Relaxed structures from a DFT study of Si on Ga's site at the threading edge (a-type) dislocation in GaN (P63mc)

They can include metastable forms and reference structures, such as a clean host or a free molecule. Learned potentials proposed many of the starting structures, and made any amorphous part.

The defect in the dipole's cell (Ga339N340Si, charge +1), relaxed in r2SCAN:
680
Lattice="27.1075 0 -0.0001 1.6682 27.6389 -0.0003 0 0 10.3674" pbc="T T T"
Ga 19.485 0.191 0.001
Ga 22.844 0.234 0.001
Ga 16.125 0.278 0.001
Ga 26.243 0.385 0
Ga 12.724 0.474 0
Ga 2.545 0.557 0
Ga 5.947 0.694 -0.001
Ga 9.319 0.663 0
Ga 21.152 13.9 0
Ga 18.122 14.003 0.003
Ga 22.657 16.656 0.007
Ga 16.724 17.002 0.01
Ga 13.741 17.229 0.001
Ga 10.698 17.374 -0.001
Ga 23.86 19.736 0.013
Ga 26.872 19.943 0.003
Ga 15.437 19.955 0.009
Ga 2.874 20.088 0
Ga 12.34 20.099 0.001
Ga 24.738 22.54 0.013
Ga 17.568 22.556 0.013
Ga 28.122 22.726 0.002
Ga 14.193 22.759 0.003
Ga 4.332 22.854 -0.001
Ga 10.894 22.876 0
Ga 19.444 25.125 0.008
Ga 22.856 25.111 0.008
Ga 16.016 25.335 0.004
Ga 26.289 25.289 0.005
Ga 2.582 25.462 0.001
Ga 12.627 25.527 0.001
Ga 5.95 25.59 -0.001
Ga 9.285 25.616 0
Ga 21.142 19.193 0.059
Ga 21.166 22.326 0.057
N 21.14 19.452 1.849
N 18.024 8.427 1.946
N 21.157 8.384 1.945
N 24.294 8.436 1.944
N 14.929 8.559 1.944
N 27.4 8.577 1.942
N 3.314 8.802 1.932
N 11.911 8.771 1.936
N 6.13 9.197 1.882
N 9.092 9.168 1.887
N 19.622 11.178 1.938
N 22.688 11.181 1.937
N 16.583 11.306 1.939
N 25.734 11.31 1.936
N 1.62 11.541 1.934
N 13.593 11.523 1.938
N 4.556 11.833 1.918
N 10.663 11.812 1.921
N 7.615 11.941 1.914
N 21.151 13.93 1.93
N 18.138 14.035 1.936
N 24.171 14.028 1.93
N 15.17 14.281 1.939
N 27.142 14.288 1.936
N 3.015 14.528 1.931
N 12.197 14.518 1.934
N 6.067 14.66 1.929
N 9.154 14.657 1.93
N 19.662 16.721 1.884
N 22.635 16.704 1.922
N 16.743 17.031 1.947
N 25.559 17.029 1.935
N 1.45 17.248 1.938
N 13.754 17.25 1.941
N 4.509 17.386 1.938
N 7.61 17.433 1.938
N 10.706 17.388 1.94
N 18.413 19.762 1.898
N 23.886 19.764 1.94
N 15.421 19.969 1.948
N 26.885 19.953 1.942
N 2.878 20.089 1.944
N 12.335 20.103 1.946
N 6.03 20.166 1.945
N 9.193 20.172 1.946
N 16.131 0.249 1.969
N 19.485 0.166 1.968
N 22.839 0.203 1.967
N 26.238 0.347 1.964
N 12.731 0.44 1.968
N 2.541 0.52 1.964
N 9.323 0.638 1.971
N 5.947 0.669 1.97
N 17.843 2.914 1.961
N 21.155 2.888 1.96
N 24.485 2.949 1.96
N 14.504 3.027 1.963
N 0.753 3.087 1.96
N 11.103 3.227 1.968
N 4.173 3.273 1.966
N 7.641 3.442 1.981
N 19.529 5.625 1.955
N 22.787 5.633 1.954
N 16.267 5.694 1.957
N 26.068 5.719 1.955
N 12.967 5.843 1.961
N 2.288 5.88 1.959
N 9.564 6.113 1.972
N 5.706 6.153 1.97
N 21.143 22.304 2.013
N 17.575 22.526 1.976
N 24.731 22.51 1.974
N 14.193 22.739 1.962
N 28.122 22.701 1.96
N 4.332 22.834 1.956
N 7.617 22.891 1.956
N 10.894 22.86 1.958
N 19.448 25.099 1.979
N 22.848 25.081 1.979
N 16.024 25.301 1.969
N 26.282 25.251 1.968
N 2.578 25.428 1.962
N 12.632 25.501 1.966
N 5.948 25.564 1.962
N 9.287 25.593 1.964
Ga 19.699 18.516 2.545
Ga 22.59 18.514 2.549
Ga 19.493 2.02 2.591
Ga 16.153 2.103 2.591
Ga 22.83 2.053 2.591
Ga 26.202 2.186 2.591
Ga 12.766 2.289 2.594
Ga 2.499 2.361 2.593
Ga 5.931 2.53 2.597
Ga 9.34 2.501 2.597
Ga 21.159 4.732 2.589
Ga 17.881 4.758 2.589
Ga 24.447 4.79 2.588
Ga 0.663 4.922 2.588
Ga 14.581 4.87 2.589
Ga 4.059 5.112 2.593
Ga 11.208 5.069 2.594
Ga 7.651 5.309 2.633
Ga 16.43 7.532 2.591
Ga 19.576 7.463 2.59
Ga 22.742 7.472 2.589
Ga 25.897 7.556 2.589
Ga 1.899 7.701 2.589
Ga 13.33 7.67 2.592
Ga 4.907 7.913 2.588
Ga 10.316 7.882 2.591
Ga 21.157 10.213 2.59
Ga 18.065 10.258 2.591
Ga 24.25 10.268 2.589
Ga 15.017 10.398 2.59
Ga 27.306 10.414 2.588
Ga 3.192 10.641 2.583
Ga 12.024 10.614 2.585
Ga 6.109 10.984 2.582
Ga 9.108 10.963 2.583
Ga 19.618 12.994 2.589
Ga 22.69 12.998 2.588
Ga 16.582 13.134 2.59
Ga 25.732 13.138 2.586
Ga 1.603 13.382 2.583
Ga 13.605 13.366 2.586
Ga 4.575 13.642 2.585
Ga 10.638 13.625 2.587
Ga 7.61 13.739 2.585
Ga 21.143 15.729 2.581
Ga 18.122 15.849 2.583
Ga 24.191 15.84 2.582
Ga 15.172 16.122 2.589
Ga 27.133 16.128 2.585
Ga 12.188 16.345 2.589
Ga 3.019 16.354 2.587
Ga 6.071 16.478 2.587
Ga 9.145 16.475 2.588
Ga 16.846 18.878 2.585
Ga 25.459 18.867 2.591
Ga 1.372 19.081 2.589
Ga 13.832 19.085 2.593
Ga 4.475 19.215 2.588
Ga 10.742 19.217 2.589
Ga 7.612 19.261 2.588
Ga 19.218 21.481 2.573
Ga 23.09 21.483 2.583
Ga 15.801 21.777 2.585
Ga 26.505 21.755 2.584
Ga 2.715 21.913 2.586
Ga 12.502 21.93 2.588
Ga 5.989 21.996 2.587
Ga 9.243 22.003 2.588
Ga 21.145 24.182 2.594
Ga 24.614 24.344 2.592
Ga 17.684 24.368 2.592
Ga 28.031 24.53 2.591
Ga 14.278 24.576 2.591
Ga 4.293 24.668 2.59
Ga 7.621 24.729 2.59
Ga 10.935 24.699 2.59
Ga 22.835 26.948 2.592
Ga 19.463 26.968 2.592
Ga 26.24 27.093 2.592
Ga 16.06 27.152 2.592
Ga 2.541 27.264 2.592
Ga 12.657 27.35 2.592
Ga 5.938 27.409 2.592
Ga 9.295 27.443 2.592
Ga 7.602 8.454 2.713
N 21.159 4.746 4.547
N 17.884 4.771 4.548
N 24.444 4.808 4.546
N 0.656 4.945 4.547
N 16.438 7.529 4.536
N 19.579 7.466 4.538
N 22.739 7.475 4.537
N 25.887 7.555 4.534
N 1.877 7.691 4.528
N 13.35 7.658 4.532
N 4.869 7.887 4.517
N 10.35 7.855 4.521
N 7.599 8.157 4.506
N 21.156 10.21 4.532
N 18.061 10.25 4.532
N 24.252 10.261 4.531
N 15.012 10.382 4.532
N 27.311 10.398 4.528
N 3.199 10.622 4.523
N 12.017 10.593 4.527
N 6.123 10.943 4.499
N 9.093 10.919 4.503
N 19.611 12.985 4.526
N 22.691 12.99 4.525
N 16.571 13.119 4.53
N 25.744 13.121 4.524
N 13.591 13.345 4.529
N 1.616 13.362 4.527
N 4.589 13.62 4.518
N 10.624 13.602 4.521
N 7.609 13.719 4.515
N 21.135 15.716 4.521
N 18.111 15.832 4.525
N 24.204 15.819 4.513
N 15.167 16.102 4.531
N 27.139 16.109 4.529
N 3.027 16.337 4.528
N 12.181 16.327 4.531
N 6.074 16.466 4.527
N 9.142 16.462 4.528
N 19.677 18.469 4.459
N 22.623 18.466 4.474
N 25.446 18.849 4.533
N 16.861 18.858 4.536
N 1.364 19.07 4.537
N 13.843 19.07 4.541
N 4.473 19.21 4.537
N 10.747 19.21 4.538
N 7.613 19.257 4.537
N 2.707 21.924 4.55
N 5.987 22.007 4.547
N 9.247 22.012 4.548
N 19.493 2.037 4.556
N 16.152 2.123 4.556
N 22.831 2.075 4.554
N 26.201 2.217 4.552
N 12.765 2.317 4.559
N 2.499 2.394 4.557
N 9.338 2.524 4.567
N 5.932 2.554 4.567
N 14.588 4.887 4.55
N 4.053 5.138 4.556
N 11.213 5.093 4.559
N 7.647 5.321 4.591
N 19.212 21.483 4.576
N 23.07 21.497 4.571
N 15.813 21.782 4.558
N 26.489 21.766 4.556
N 12.511 21.937 4.551
N 21.145 24.184 4.579
N 17.685 24.388 4.565
N 24.611 24.37 4.563
N 14.28 24.597 4.558
N 28.027 24.558 4.555
N 4.293 24.692 4.553
N 7.623 24.748 4.553
N 10.937 24.717 4.554
N 19.462 26.983 4.564
N 22.834 26.965 4.563
N 26.24 27.124 4.557
N 16.057 27.177 4.56
N 2.542 27.297 4.555
N 5.94 27.436 4.558
N 12.654 27.375 4.56
N 9.295 27.466 4.559
Ga 19.485 0.192 5.185
Ga 22.844 0.234 5.185
Ga 16.125 0.278 5.185
Ga 26.243 0.385 5.184
Ga 12.724 0.474 5.184
Ga 2.545 0.557 5.183
Ga 5.946 0.694 5.183
Ga 9.319 0.663 5.184
Ga 17.843 2.934 5.181
Ga 21.157 2.91 5.181
Ga 24.488 2.976 5.18
Ga 0.754 3.119 5.179
Ga 14.502 3.053 5.18
Ga 4.173 3.309 5.179
Ga 11.1 3.259 5.18
Ga 7.639 3.454 5.182
Ga 19.531 5.633 5.178
Ga 22.787 5.644 5.177
Ga 16.271 5.701 5.177
Ga 26.065 5.731 5.175
Ga 2.282 5.892 5.169
Ga 12.972 5.851 5.172
Ga 9.56 6.136 5.168
Ga 5.708 6.183 5.167
Ga 18.025 8.417 5.18
Ga 21.157 8.378 5.18
Ga 24.294 8.428 5.179
Ga 14.932 8.543 5.181
Ga 27.397 8.562 5.178
Ga 11.917 8.746 5.178
Ga 3.305 8.78 5.176
Ga 6.159 9.141 5.154
Ga 9.057 9.109 5.157
Ga 19.618 11.16 5.182
Ga 22.693 11.165 5.181
Ga 16.572 11.284 5.182
Ga 25.746 11.29 5.179
Ga 1.632 11.517 5.175
Ga 13.58 11.497 5.178
Ga 4.576 11.803 5.171
Ga 10.64 11.781 5.173
Ga 7.613 11.915 5.17
Ga 21.15 13.904 5.179
Ga 18.124 14.008 5.18
Ga 24.189 14.002 5.18
Ga 15.149 14.253 5.18
Ga 27.161 14.262 5.177
Ga 3.033 14.505 5.177
Ga 12.176 14.492 5.179
Ga 6.074 14.644 5.176
Ga 9.145 14.64 5.177
Ga 19.648 16.694 5.183
Ga 22.656 16.664 5.169
Ga 16.724 17.007 5.177
Ga 25.574 17.005 5.181
Ga 1.461 17.229 5.181
Ga 13.741 17.228 5.185
Ga 4.516 17.375 5.181
Ga 7.609 17.425 5.18
Ga 10.698 17.374 5.182
Ga 18.448 19.731 5.18
Ga 23.862 19.74 5.178
Ga 26.873 19.944 5.185
Ga 15.434 19.959 5.184
Ga 2.874 20.088 5.183
Ga 12.339 20.099 5.185
Ga 6.029 20.168 5.182
Ga 9.194 20.173 5.183
Ga 21.162 22.328 5.223
Ga 24.736 22.54 5.191
Ga 17.569 22.55 5.184
Ga 28.121 22.726 5.184
Ga 14.193 22.76 5.185
Ga 4.332 22.854 5.182
Ga 7.617 22.907 5.182
Ga 10.894 22.876 5.183
Ga 19.442 25.126 5.192
Ga 22.856 25.111 5.192
Ga 16.016 25.334 5.187
Ga 26.289 25.289 5.188
Ga 2.582 25.462 5.185
Ga 12.627 25.528 5.185
Ga 5.95 25.59 5.183
Ga 9.285 25.617 5.184
Ga 21.153 19.189 5.297
N 26.238 0.347 7.147
N 2.541 0.52 7.148
N 17.843 2.912 7.145
N 21.154 2.887 7.144
N 24.484 2.948 7.144
N 14.505 3.025 7.147
N 0.753 3.087 7.144
N 4.173 3.273 7.15
N 19.528 5.625 7.138
N 22.786 5.634 7.138
N 16.267 5.694 7.14
N 26.067 5.72 7.139
N 12.968 5.843 7.145
N 2.288 5.88 7.142
N 18.025 8.429 7.129
N 21.156 8.386 7.129
N 24.292 8.438 7.128
N 14.931 8.562 7.128
N 27.4 8.577 7.125
N 3.314 8.802 7.115
N 11.911 8.77 7.12
N 6.13 9.197 7.066
N 9.092 9.168 7.071
N 19.622 11.185 7.122
N 22.684 11.189 7.121
N 16.587 11.314 7.123
N 25.734 11.309 7.12
N 1.619 11.542 7.118
N 13.594 11.523 7.121
N 4.556 11.833 7.102
N 10.664 11.812 7.105
N 7.615 11.941 7.098
N 21.139 13.954 7.11
N 24.17 14.025 7.112
N 18.15 14.059 7.116
N 15.17 14.278 7.122
N 27.14 14.289 7.12
N 3.014 14.528 7.115
N 12.198 14.518 7.118
N 6.067 14.661 7.113
N 9.155 14.657 7.114
N 22.641 16.693 7.087
N 19.649 16.859 7.15
N 16.732 17.018 7.117
N 25.554 17.031 7.121
N 1.447 17.249 7.122
N 13.755 17.25 7.125
N 4.508 17.386 7.122
N 7.61 17.433 7.122
N 10.706 17.388 7.123
N 21.081 19.305 7.128
N 23.852 19.76 7.112
N 15.449 19.961 7.128
N 26.877 19.954 7.125
N 2.875 20.089 7.128
N 12.343 20.102 7.13
N 6.03 20.166 7.129
N 9.195 20.171 7.13
N 14.199 22.733 7.146
N 28.123 22.701 7.143
N 4.332 22.834 7.14
N 7.617 22.891 7.14
N 10.896 22.859 7.142
N 2.578 25.428 7.146
N 12.634 25.498 7.149
N 5.948 25.563 7.146
N 9.287 25.593 7.148
N 16.133 0.244 7.152
N 19.484 0.162 7.152
N 22.837 0.2 7.151
N 12.734 0.436 7.152
N 9.324 0.637 7.155
N 5.947 0.669 7.154
N 11.105 3.225 7.152
N 7.641 3.441 7.164
N 9.565 6.112 7.156
N 5.706 6.153 7.154
N 18.498 19.632 7.16
N 21.145 22.271 7.186
N 17.59 22.489 7.154
N 24.737 22.508 7.155
N 19.451 25.086 7.163
N 22.847 25.072 7.163
N 16.03 25.289 7.153
N 26.283 25.25 7.151
Si 19.717 18.531 7.728
Ga 19.493 2.018 7.775
Ga 16.153 2.1 7.775
Ga 22.829 2.052 7.774
Ga 26.202 2.186 7.775
Ga 12.768 2.287 7.777
Ga 2.499 2.361 7.777
Ga 5.931 2.53 7.78
Ga 9.341 2.5 7.781
Ga 21.159 4.731 7.773
Ga 17.881 4.757 7.773
Ga 24.446 4.79 7.772
Ga 0.663 4.922 7.772
Ga 14.582 4.869 7.773
Ga 4.059 5.112 7.776
Ga 11.209 5.068 7.778
Ga 7.651 5.308 7.817
Ga 16.43 7.533 7.775
Ga 19.576 7.464 7.774
Ga 22.741 7.473 7.773
Ga 25.896 7.557 7.773
Ga 1.899 7.701 7.773
Ga 13.331 7.671 7.775
Ga 4.907 7.913 7.772
Ga 10.316 7.881 7.775
Ga 21.156 10.216 7.774
Ga 18.066 10.261 7.775
Ga 24.247 10.271 7.772
Ga 15.02 10.402 7.774
Ga 27.305 10.414 7.771
Ga 3.192 10.641 7.767
Ga 12.025 10.613 7.769
Ga 6.109 10.985 7.765
Ga 9.109 10.963 7.767
Ga 19.618 13.001 7.775
Ga 22.682 13.008 7.77
Ga 16.589 13.143 7.772
Ga 25.731 13.136 7.77
Ga 1.602 13.383 7.767
Ga 13.605 13.364 7.77
Ga 4.575 13.643 7.769
Ga 10.638 13.625 7.77
Ga 7.61 13.74 7.769
Ga 21.148 15.748 7.769
Ga 24.192 15.832 7.767
Ga 18.108 15.863 7.776
Ga 15.165 16.115 7.773
Ga 27.131 16.13 7.769
Ga 12.187 16.346 7.773
Ga 3.018 16.354 7.771
Ga 6.07 16.479 7.771
Ga 9.145 16.476 7.772
Ga 22.624 18.474 7.765
Ga 16.835 18.84 7.785
Ga 25.45 18.872 7.772
Ga 1.368 19.081 7.773
Ga 13.841 19.085 7.774
Ga 4.474 19.215 7.771
Ga 10.746 19.217 7.773
Ga 7.612 19.261 7.771
Ga 19.238 21.498 7.774
Ga 23.117 21.489 7.78
Ga 15.802 21.768 7.775
Ga 26.511 21.757 7.771
Ga 2.716 21.913 7.77
Ga 12.503 21.929 7.772
Ga 5.989 21.996 7.771
Ga 9.244 22.003 7.772
Ga 21.148 24.166 7.777
Ga 17.689 24.35 7.774
Ga 24.617 24.344 7.777
Ga 28.032 24.53 7.775
Ga 14.28 24.572 7.775
Ga 4.293 24.668 7.773
Ga 7.621 24.729 7.774
Ga 10.936 24.698 7.774
Ga 22.833 26.943 7.776
Ga 19.464 26.961 7.777
Ga 16.063 27.145 7.776
Ga 26.24 27.092 7.776
Ga 2.541 27.264 7.776
Ga 12.658 27.348 7.776
Ga 5.938 27.409 7.775
Ga 9.296 27.443 7.776
Ga 7.602 8.454 7.897
N 19.682 18.464 9.49
N 19.493 2.037 9.739
N 16.152 2.122 9.74
N 22.831 2.075 9.737
N 26.202 2.217 9.736
N 12.765 2.317 9.742
N 2.499 2.394 9.74
N 21.159 4.746 9.73
N 17.884 4.771 9.732
N 24.444 4.808 9.73
N 0.656 4.945 9.731
N 14.588 4.886 9.734
N 4.053 5.138 9.74
N 11.213 5.093 9.742
N 16.438 7.529 9.72
N 19.579 7.465 9.721
N 22.739 7.475 9.72
N 25.887 7.555 9.717
N 1.877 7.691 9.711
N 13.35 7.658 9.715
N 4.869 7.887 9.701
N 10.35 7.855 9.705
N 7.599 8.157 9.69
N 18.061 10.25 9.716
N 21.155 10.209 9.715
N 24.252 10.26 9.713
N 15.012 10.382 9.715
N 27.311 10.398 9.712
N 3.199 10.622 9.707
N 12.016 10.593 9.71
N 6.123 10.943 9.683
N 9.093 10.919 9.687
N 19.611 12.986 9.71
N 22.692 12.989 9.707
N 16.571 13.118 9.71
N 25.745 13.119 9.708
N 13.591 13.345 9.713
N 1.617 13.362 9.71
N 4.589 13.62 9.702
N 10.624 13.602 9.704
N 7.609 13.719 9.698
N 21.15 15.708 9.689
N 18.098 15.824 9.7
N 24.203 15.816 9.699
N 15.168 16.101 9.717
N 27.139 16.109 9.712
N 3.027 16.337 9.712
N 12.181 16.327 9.714
N 6.075 16.466 9.71
N 9.143 16.462 9.711
N 22.639 18.446 9.667
N 16.86 18.845 9.721
N 25.444 18.851 9.712
N 1.364 19.069 9.72
N 13.846 19.071 9.722
N 4.473 19.21 9.72
N 10.748 19.209 9.721
N 7.613 19.257 9.72
N 19.224 21.496 9.748
N 15.817 21.778 9.744
N 26.491 21.766 9.741
N 2.707 21.924 9.733
N 12.512 21.936 9.735
N 5.988 22.007 9.731
N 9.247 22.012 9.731
N 17.685 24.386 9.744
N 24.612 24.369 9.746
N 14.281 24.596 9.741
N 28.028 24.558 9.739
N 4.293 24.692 9.737
N 7.623 24.748 9.736
N 10.937 24.717 9.738
N 19.462 26.982 9.747
N 22.835 26.964 9.746
N 26.24 27.123 9.74
N 16.058 27.177 9.743
N 2.542 27.297 9.739
N 5.94 27.436 9.741
N 12.655 27.375 9.743
N 9.295 27.466 9.743
N 9.338 2.523 9.751
N 5.932 2.554 9.75
N 7.647 5.32 9.775
N 23.078 21.495 9.759
N 21.147 24.179 9.759
Ga 6.159 9.141 10.337
Ga 9.057 9.11 10.341
Ga 19.652 16.67 10.334
Ga 18.446 19.747 10.336
Ga 17.843 2.934 10.365
Ga 21.157 2.909 10.365
Ga 24.488 2.976 10.363
Ga 0.754 3.119 10.363
Ga 14.502 3.053 10.364
Ga 4.173 3.309 10.363
Ga 11.1 3.259 10.364
Ga 7.639 3.454 10.365
Ga 19.531 5.633 10.362
Ga 22.787 5.644 10.361
Ga 16.271 5.701 10.36
Ga 26.065 5.731 10.358
Ga 2.282 5.892 10.353
Ga 12.972 5.851 10.355
Ga 9.56 6.136 10.352
Ga 5.708 6.183 10.351
Ga 18.025 8.416 10.364
Ga 21.157 8.377 10.363
Ga 24.294 8.428 10.362
Ga 14.932 8.542 10.364
Ga 27.397 8.562 10.362
Ga 11.917 8.746 10.362
Ga 3.305 8.78 10.359
Ga 19.618 11.159 10.366
Ga 22.693 11.163 10.364
Ga 16.571 11.283 10.365
Ga 25.746 11.289 10.363
Ga 1.632 11.517 10.359
Ga 13.58 11.497 10.362
Ga 4.576 11.803 10.354
Ga 10.64 11.781 10.356
Ga 7.613 11.915 10.353
Ga 24.19 14 10.364
Ga 15.149 14.252 10.364
Ga 27.161 14.262 10.36
Ga 3.033 14.505 10.361
Ga 12.176 14.492 10.363
Ga 6.074 14.644 10.36
Ga 9.145 14.64 10.361
Ga 25.574 17.006 10.362
Ga 1.461 17.229 10.365
Ga 4.516 17.375 10.365
Ga 7.609 17.425 10.364
Ga 6.029 20.168 10.366
Ga 9.194 20.173 10.366
Ga 7.617 22.907 10.366
